Relaxed structures: BaAl2Se2Te2

One point defect at a time was put into BaAl2Se2Te2: Al vacancy; Se vacancy. The perfect cell has 28 atoms. Its lattice was held, and the atoms relaxed.

BaAl2Se2Te2 (Cccm), relaxed in SG4 (VASP):
{"group": "Cccm", "cell": {"a": 6.453, "b": 11.432, "c": 11.783}, "sites": [["Al", "8l", 0.0164, 0.2535, 0.5], ["Ba", "4a", 0, 0, 0.25], ["Se", "8k", 0.25, 0.25, 0.3403], ["Te", "8l", 0.2477, 0.0757, 0]]}

A neutral Al vacancy in BaAl2Se2Te2 (Cccm), 28-atom cell, spin-polarized, relaxed in HSE06 (VASP):
27
Lattice="-6.5065 0 0 -3.2533 5.908 0 0 0 -23.9214" pbc="T T T"
Te -1.547 1.226 -23.77
Se -5.15 2.498 -22.009
Ba -3.323 5.594 -20.913
Se -1.736 2.719 -19.784
Te -5.024 0.777 -17.922
Al -3.255 2.695 -17.929
Al -6.717 2.812 -17.941
Te -4.948 4.732 -17.936
Se -1.728 2.785 -16.076
Ba -3.383 5.807 -14.939
Se -4.924 2.917 -13.794
Te -8.209 4.939 -11.965
Te -1.631 0.987 -11.914
Al -3.397 2.907 -11.939
Al -6.443 3.02 -11.941
Se -4.915 3.008 -10.085
Ba -6.461 0.119 -8.947
Se -8.085 3.158 -7.797
Te -4.86 1.2 -5.971
Al -3.095 3.12 -5.934
Al -6.555 3.234 -5.949
Te -4.787 5.155 -5.921
Se -8.074 3.188 -4.088
Ba -6.408 0.338 -2.964
Se -4.742 3.306 -1.98
Te -6.808 5.321 -0.596
Al -4.098 2.112 -0.065

A neutral Al vacancy in BaAl2Se2Te2 (Cccm), 28-atom cell, spin-polarized, relaxed in PBEsol (VASP):
27
Lattice="-6.4752 0 0 -3.2376 5.7634 0 0 0 -23.5311" pbc="T T T"
Te -1.398 1.389 -23.291
Se -5.267 2.495 -21.732
Ba -3.369 5.383 -20.625
Se -1.766 2.591 -19.538
Te -5.024 0.648 -17.682
Al -3.273 2.589 -17.653
Al -6.719 2.694 -17.673
Te -4.967 4.636 -17.659
Se -1.75 2.678 -15.782
Ba -3.359 5.638 -14.695
Se -4.905 2.818 -13.615
Te -8.16 4.868 -11.757
Te -1.634 0.884 -11.711
Al -3.382 2.826 -11.735
Al -6.412 2.926 -11.735
Se -4.889 2.931 -9.858
Ba -6.441 0.11 -8.763
Se -8.033 3.08 -7.674
Te -4.81 1.113 -5.834
Al -3.067 3.06 -5.782
Al -6.505 3.157 -5.804
Te -4.762 5.106 -5.77
Se -8.019 3.133 -3.919
Ba -6.361 0.351 -2.843
Se -4.681 3.252 -2.084
Te -6.671 5.275 -0.641
Al -4.055 2.093 -0.141

A neutral Al vacancy in BaAl2Se2Te2 (Cccm), 28-atom cell, spin-polarized, relaxed in r2SCAN (VASP):
27
Lattice="-6.5167 0 0 -3.2583 5.9472 0 0 0 -23.8469" pbc="T T T"
Te -1.509 1.305 -23.65
Se -5.188 2.569 -21.97
Ba -3.309 5.607 -20.879
Se -1.753 2.718 -19.743
Te -5.034 0.78 -17.88
Al -3.27 2.709 -17.883
Al -6.741 2.813 -17.898
Te -4.976 4.744 -17.905
Se -1.741 2.795 -16.028
Ba -3.405 5.832 -14.898
Se -4.935 2.919 -13.761
Te -1.644 0.991 -11.869
Al -3.405 2.92 -11.903
Al -6.451 3.021 -11.902
Te -8.213 4.95 -11.935
Se -4.92 3.02 -10.043
Ba -6.457 0.108 -8.911
Se -8.091 3.167 -7.77
Te -4.85 1.209 -5.933
Al -3.091 3.141 -5.902
Al -6.559 3.24 -5.92
Te -4.797 5.173 -5.894
Se -8.079 3.209 -4.054
Ba -6.436 0.345 -2.925
Se -4.724 3.329 -2.007
Te -6.839 5.437 -0.551
Al -4.093 2.151 -0.086

A neutral Se vacancy in BaAl2Se2Te2 (Cccm), 28-atom cell, relaxed in HSE06 (VASP):
27
Lattice="-6.5065 0 0 -3.2533 5.908 0 0 0 -23.9214" pbc="T T T"
Al -6.487 2.71 -23.886
Al -3.826 2.585 -23.831
Te -8.45 4.542 -23.824
Te -1.857 0.734 -23.693
Ba -6.14 0.359 -20.984
Se -7.869 3.236 -19.84
Al -2.89 3.175 -17.984
Al -6.364 3.289 -17.966
Te -4.589 5.204 -18.045
Te -4.663 1.261 -17.944
Se -7.894 3.227 -16.121
Ba -6.33 0.186 -14.95
Se -4.826 3.086 -13.828
Te -1.548 1.056 -12.012
Al -3.317 2.973 -11.963
Al -6.365 3.092 -11.972
Te -8.134 5.009 -11.918
Se -4.855 2.975 -10.121
Ba -3.369 5.865 -8.923
Se -1.778 2.833 -7.794
Te -5.007 4.798 -5.971
Te -5.086 0.841 -5.909
Al -3.317 2.761 -5.944
Al -6.774 2.878 -5.922
Se -1.806 2.814 -4.085
Ba -3.504 5.706 -2.9
Se -5.122 2.682 -1.978

A neutral Se vacancy in BaAl2Se2Te2 (Cccm), 28-atom cell, relaxed in PBEsol (VASP):
27
Lattice="-6.4752 0 0 -3.2376 5.7634 0 0 0 -23.5311" pbc="T T T"
Al -3.811 2.5 -23.454
Al -6.463 2.627 -23.505
Te -8.408 4.473 -23.474
Te -1.862 0.632 -23.271
Ba -6.046 0.368 -20.642
Se -7.792 3.165 -19.564
Te -4.544 5.148 -17.769
Al -2.838 3.114 -17.685
Al -6.299 3.21 -17.663
Te -4.591 1.176 -17.624
Se -7.821 3.159 -15.795
Ba -6.303 0.181 -14.708
Se -4.796 3.027 -13.653
Te -1.552 0.973 -11.819
Al -3.3 2.914 -11.761
Al -6.332 3.016 -11.777
Te -8.08 4.957 -11.716
Se -4.834 2.897 -9.9
Ba -3.345 5.734 -8.778
Se -1.803 2.761 -7.713
Te -5.029 4.743 -5.893
Te -5.08 0.754 -5.785
Al -3.335 2.699 -5.84
Al -6.775 2.798 -5.818
Se -1.83 2.749 -3.958
Ba -3.559 5.557 -2.854
Se -5.106 2.591 -2.013

A neutral Se vacancy in BaAl2Se2Te2 (Cccm), 28-atom cell, relaxed in r2SCAN (VASP):
27
Lattice="-6.5167 0 0 -3.2583 5.9472 0 0 0 -23.8469" pbc="T T T"
Al -3.835 2.612 -23.752
Al -6.5 2.726 -23.806
Te -8.457 4.567 -23.771
Te -1.874 0.748 -23.595
Ba -6.111 0.353 -20.919
Se -7.864 3.249 -19.784
Te -4.591 5.226 -17.999
Te -4.643 1.279 -17.876
Al -2.875 3.203 -17.925
Al -6.361 3.302 -17.905
Se -7.892 3.251 -16.056
Ba -6.334 0.186 -14.906
Se -4.829 3.113 -13.795
Te -1.561 1.076 -11.983
Al -3.324 3.004 -11.924
Al -6.371 3.108 -11.937
Te -8.135 5.035 -11.875
Se -4.865 2.993 -10.08
Ba -3.382 5.909 -8.9
Se -1.794 2.849 -7.783
Te -5.04 4.818 -5.961
Te -5.098 0.855 -5.886
Al -3.335 2.786 -5.929
Al -6.802 2.888 -5.906
Se -1.825 2.835 -4.065
Ba -3.541 5.745 -2.892
Se -5.136 2.693 -1.976

A neutral Se vacancy in BaAl2Se2Te2 (Cccm), 28-atom cell, relaxed in SG4 (VASP):
27
Lattice="-6.4533 0 0 -3.2266 5.7162 0 0 0 -23.5668" pbc="T T T"
Al -6.432 2.6 -23.551
Al -3.786 2.487 -23.496
Te -8.364 4.455 -23.512
Te -1.849 0.61 -23.318
Ba -6.037 0.367 -20.671
Se -7.793 3.132 -19.591
Te -4.557 5.119 -17.796
Al -2.852 3.089 -17.707
Al -6.304 3.173 -17.688
Te -4.596 1.143 -17.642
Se -7.817 3.128 -15.817
Ba -6.31 0.172 -14.728
Se -4.784 2.993 -13.672
Te -1.555 0.944 -11.823
Al -3.293 2.894 -11.777
Al -6.312 2.982 -11.793
Te -8.051 4.932 -11.743
Se -4.821 2.877 -9.913
Ba -3.309 5.692 -8.79
Se -1.779 2.744 -7.724
Te -4.998 4.729 -5.904
Te -5.039 0.736 -5.791
Al -3.303 2.691 -5.847
Al -6.733 2.776 -5.827
Se -1.803 2.735 -3.964
Ba -3.532 5.515 -2.863
Se -5.074 2.573 -2.021
